Relaxed crystal structures

Sb2O3 (Pnma), relaxed in r2SCAN:
{"group": "Pnma", "cell": {"a": 15.232, "b": 4.174, "c": 5.805}, "sites": [["Sb", "4c", 0.104, 0.25, 0.1871], ["Sb", "4c", 0.339, 0.25, 0.2566], ["O", "4c", 0.1487, 0.25, 0.8648], ["O", "4c", 0.2157, 0.25, 0.3524], ["O", "4c", 0.3835, 0.25, 0.5849]]}

As2O3 (P21/c), no spin, relaxed in r2SCAN:
{"group": "P2_1/n", "cell": {"a": 5.417, "b": 13.177, "c": 4.581, "beta": 94.33}, "sites": [["As", "4e", 0.2518, 0.1029, 0.0406], ["As", "4e", 0.3545, 0.3488, 0.0047], ["O", "4e", 0.4266, 0.2172, 0.0704], ["O", "4e", 0.6508, 0.3949, 0.1594], ["O", "4e", 0.9526, 0.1435, 0.1405]]}

Sb2O3 (Cmcm), relaxed in r2SCAN:
{"group": "Cmcm", "cell": {"a": 15.271, "b": 6.389, "c": 4.179}, "sites": [["Sb", "8g", 0.1226, 0.2056, 0.25], ["O", "8g", 0.1196, 0.8923, 0.25], ["O", "4c", 0, 0.2762, 0.25]]}

Sb2O3 (P21/m), relaxed in r2SCAN:
{"group": "P2_1/m", "cell": {"a": 5.971, "b": 4.158, "c": 8.178, "beta": 113.31}, "sites": [["Sb", "2e", 0.4065, 0.25, 0.1904], ["Sb", "2e", 0.9687, 0.25, 0.7151], ["O", "2e", 0.1075, 0.25, 0.2482], ["O", "2e", 0.6976, 0.25, 0.8002], ["O", "2e", 0.2662, 0.25, 0.9316]]}
